Relaxed structures: Fddd TiSi2(111) on P4/nmm TmOI(001)

4 cells of TiSi2(111) on 6 of TmOI(001), with [2-1-1] along [100]; the film is strained by +1.8% and −2.7% in the plane and +0.7% along its normal. The learned potential PET-MAD placed the film on the substrate, for up to three pairs of terminations. DFT then relaxed up to 6 Å on each side of the interface, with the rest of the substrate held and the rest of the film rigid, and the same atoms of each slab alone.

The interface (24 I, 24 O, 64 Si, 32 Ti and 24 Tm atoms), relaxed in r2SCAN+rVV10:
168
Lattice="7.7054 0 0 0 11.5582 0 0 0 46.08" pbc="T T F"
I 1.925 3.851 6.942
I 5.778 3.851 6.942
I 1.925 7.704 6.942
I 5.778 7.704 6.942
I 1.925 11.557 6.942
I 5.778 11.557 6.942
Tm 0.001 1.924 8.862
Tm 3.854 1.924 8.862
Tm 0.001 5.777 8.862
Tm 3.854 5.777 8.862
Tm 0.001 9.63 8.862
Tm 3.854 9.63 8.862
O 1.927 1.925 9.977
O 5.78 1.925 9.977
O 0.001 3.851 9.977
O 3.854 3.851 9.977
O 1.927 5.777 9.977
O 5.78 5.777 9.977
O 0.001 7.704 9.977
O 3.854 7.704 9.977
O 1.927 9.63 9.977
O 5.78 9.63 9.977
O 0.001 11.557 9.977
O 3.854 11.557 9.977
Tm 1.926 0 11.089
Tm 5.779 0 11.089
Tm 1.926 3.853 11.089
Tm 5.779 3.853 11.089
Tm 1.926 7.705 11.089
Tm 5.779 7.705 11.089
I 0 1.926 12.981
I 3.853 1.926 12.981
I 0 5.779 12.981
I 3.853 5.779 12.981
I 0 9.632 12.981
I 3.853 9.632 12.981
I 1.926 0 16.218
I 5.779 0 16.218
I 1.926 3.853 16.218
I 5.779 3.853 16.218
I 1.926 7.705 16.218
I 5.779 7.705 16.218
Tm 0.003 1.926 18.109
Tm 3.855 1.926 18.109
Tm 0.003 5.779 18.109
Tm 3.855 5.78 18.109
Tm 0.001 9.632 18.109
Tm 3.855 9.631 18.109
O 0.002 0 19.168
O 3.855 -0.001 19.165
O 1.93 1.926 19.168
O 5.782 1.926 19.164
O 0.004 3.853 19.165
O 3.855 3.853 19.167
O 1.93 5.779 19.166
O 5.782 5.779 19.166
O 0.002 7.705 19.165
O 3.856 7.705 19.166
O 1.928 9.632 19.164
O 5.781 9.632 19.168
Tm 5.781 0 20.222
Tm 1.93 3.854 20.223
Tm 5.782 3.853 20.221
Tm 1.928 7.706 20.221
Tm 5.782 7.705 20.224
Tm 1.929 11.557 20.222
I 0.001 1.932 22.11
I 3.878 1.918 22.11
I 0.012 5.78 22.108
I 3.862 5.785 22.119
I 0.004 9.625 22.118
I 3.836 9.63 22.11
Si 1.888 1.864 25.297
Si 5.722 4.749 25.285
Si 1.878 7.65 25.271
Si 5.75 10.544 25.284
Si 5.871 2.455 25.89
Si 2.024 5.349 25.883
Si 5.878 8.239 25.863
Si 2.018 11.125 25.871
Ti 7.438 0.613 26.222
Ti 3.579 3.499 26.22
Ti 7.434 6.386 26.204
Ti 3.588 9.279 26.205
Ti 4.27 0.671 27.014
Ti 0.422 3.56 27.013
Ti 4.276 6.454 27.013
Ti 0.419 9.344 27.014
Si 1.964 1.625 27.63
Si 5.825 4.523 27.623
Si 1.97 7.413 27.613
Si 5.814 10.293 27.62
Si 6.55 1.654 28.348
Si 2.696 4.546 28.345
Si 6.55 7.435 28.336
Si 2.698 10.323 28.339
Si 4.293 2.646 28.677
Si 0.441 5.538 28.673
Si 4.291 8.422 28.676
Si 0.438 11.31 28.679
Si 1.159 2.719 29.628
Si 5.01 5.609 29.625
Si 1.158 8.499 29.621
Si 5.013 11.388 29.623
Ti 2.686 0.733 29.941
Ti 6.537 3.624 29.942
Ti 2.684 6.513 29.939
Ti 6.538 9.401 29.939
Ti 7.287 0.805 30.861
Ti 3.434 3.695 30.861
Ti 7.287 6.584 30.861
Ti 3.434 9.474 30.861
Si 4.97 1.733 31.2
Si 1.117 4.623 31.2
Si 4.97 7.512 31.2
Si 1.117 10.402 31.2
Si 1.874 1.763 32.114
Si 5.726 4.652 32.114
Si 1.874 7.542 32.114
Si 5.726 10.431 32.114
Si 7.296 2.774 32.432
Si 3.443 5.663 32.432
Si 7.296 8.553 32.432
Si 3.443 11.442 32.432
Si 4.199 2.8 33.341
Si 0.347 5.69 33.341
Si 4.199 8.579 33.341
Si 0.347 11.469 33.341
Ti 5.734 0.844 33.686
Ti 1.882 3.733 33.686
Ti 5.734 6.623 33.686
Ti 1.882 9.512 33.686
Ti 2.622 0.913 34.575
Ti 6.475 3.803 34.575
Ti 2.622 6.692 34.575
Ti 6.475 9.582 34.575
Si 0.291 1.793 34.903
Si 4.144 4.683 34.903
Si 0.291 7.572 34.903
Si 4.144 10.462 34.903
Si 4.897 1.897 35.853
Si 1.044 4.787 35.853
Si 4.897 7.676 35.853
Si 1.044 10.566 35.853
Si 2.607 2.887 36.173
Si 6.46 5.777 36.173
Si 2.607 8.666 36.173
Si 6.46 11.556 36.173
Si 3.381 0.056 36.873
Si 7.234 2.946 36.873
Si 3.381 5.835 36.873
Si 7.234 8.725 36.873
Ti 1.029 0.965 37.509
Ti 4.882 3.854 37.509
Ti 1.029 6.744 37.509
Ti 4.882 9.633 37.509
Ti 5.571 1.044 38.285
Ti 1.718 3.934 38.285
Ti 5.571 6.824 38.285
Ti 1.718 9.713 38.285
Si 3.296 2.1 38.668
Si 7.149 4.99 38.668
Si 3.296 7.879 38.668
Si 7.149 10.769 38.668
Si 7.276 2.675 39.2
Si 3.423 5.565 39.2
Si 7.276 8.454 39.2
Si 3.423 11.344 39.2

The strained slab of Fddd TiSi2(111) alone (64 Si and 32 Ti atoms), relaxed in r2SCAN+rVV10:
96
Lattice="7.7054 0 0 0 11.5582 0 0 0 26.88" pbc="T T F"
Si 1.873 1.873 6.435
Si 5.726 4.763 6.435
Si 1.873 7.653 6.435
Si 5.726 10.542 6.435
Si 5.87 2.462 7.046
Si 2.017 5.351 7.046
Si 5.87 8.241 7.046
Si 2.017 11.13 7.046
Ti 7.431 0.612 7.383
Ti 3.578 3.501 7.382
Ti 7.431 6.391 7.382
Ti 3.578 9.28 7.383
Ti 4.268 0.677 8.185
Ti 0.415 3.567 8.185
Ti 4.268 6.457 8.185
Ti 0.415 9.346 8.185
Si 1.962 1.635 8.779
Si 5.815 4.524 8.779
Si 1.962 7.414 8.779
Si 5.815 10.303 8.779
Si 6.546 1.658 9.512
Si 2.693 4.548 9.512
Si 6.546 7.437 9.512
Si 2.693 10.327 9.512
Si 4.291 2.649 9.843
Si 0.438 5.539 9.843
Si 4.291 8.428 9.843
Si 0.438 11.318 9.843
Si 1.155 2.721 10.789
Si 5.007 5.611 10.789
Si 1.155 8.501 10.789
Si 5.007 11.39 10.789
Ti 2.682 0.737 11.106
Ti 6.535 3.627 11.106
Ti 2.682 6.516 11.106
Ti 6.535 9.406 11.106
Ti 7.285 0.808 12.027
Ti 3.432 3.698 12.027
Ti 7.285 6.587 12.027
Ti 3.432 9.477 12.027
Si 4.968 1.736 12.367
Si 1.115 4.626 12.367
Si 4.968 7.515 12.367
Si 1.115 10.405 12.367
Si 1.872 1.766 13.281
Si 5.725 4.655 13.281
Si 1.872 7.545 13.281
Si 5.725 10.435 13.281
Si 7.294 2.777 13.599
Si 3.441 5.666 13.599
Si 7.294 8.556 13.599
Si 3.441 11.446 13.599
Si 4.198 2.803 14.508
Si 0.345 5.693 14.508
Si 4.198 8.583 14.508
Si 0.345 11.472 14.508
Ti 5.733 0.847 14.852
Ti 1.88 3.736 14.852
Ti 5.733 6.626 14.852
Ti 1.88 9.515 14.852
Ti 2.62 0.916 15.742
Ti 6.473 3.806 15.742
Ti 2.62 6.695 15.742
Ti 6.473 9.585 15.742
Si 0.289 1.796 16.07
Si 4.142 4.686 16.07
Si 0.289 7.575 16.07
Si 4.142 10.465 16.07
Si 4.895 1.9 17.02
Si 1.042 4.79 17.02
Si 4.895 7.68 17.02
Si 1.042 10.569 17.02
Si 6.458 0.001 17.34
Si 2.605 2.89 17.34
Si 6.458 5.78 17.34
Si 2.605 8.669 17.34
Si 3.379 0.059 18.04
Si 7.232 2.949 18.04
Si 3.379 5.838 18.04
Si 7.232 8.728 18.04
Ti 1.027 0.968 18.676
Ti 4.88 3.857 18.676
Ti 1.027 6.747 18.676
Ti 4.88 9.636 18.676
Ti 5.569 1.048 19.452
Ti 1.716 3.937 19.452
Ti 5.569 6.827 19.452
Ti 1.716 9.716 19.452
Si 3.294 2.103 19.835
Si 7.147 4.993 19.835
Si 3.294 7.882 19.835
Si 7.147 10.772 19.835
Si 7.274 2.678 20.367
Si 3.421 5.568 20.367
Si 7.274 8.457 20.367
Si 3.421 11.347 20.367
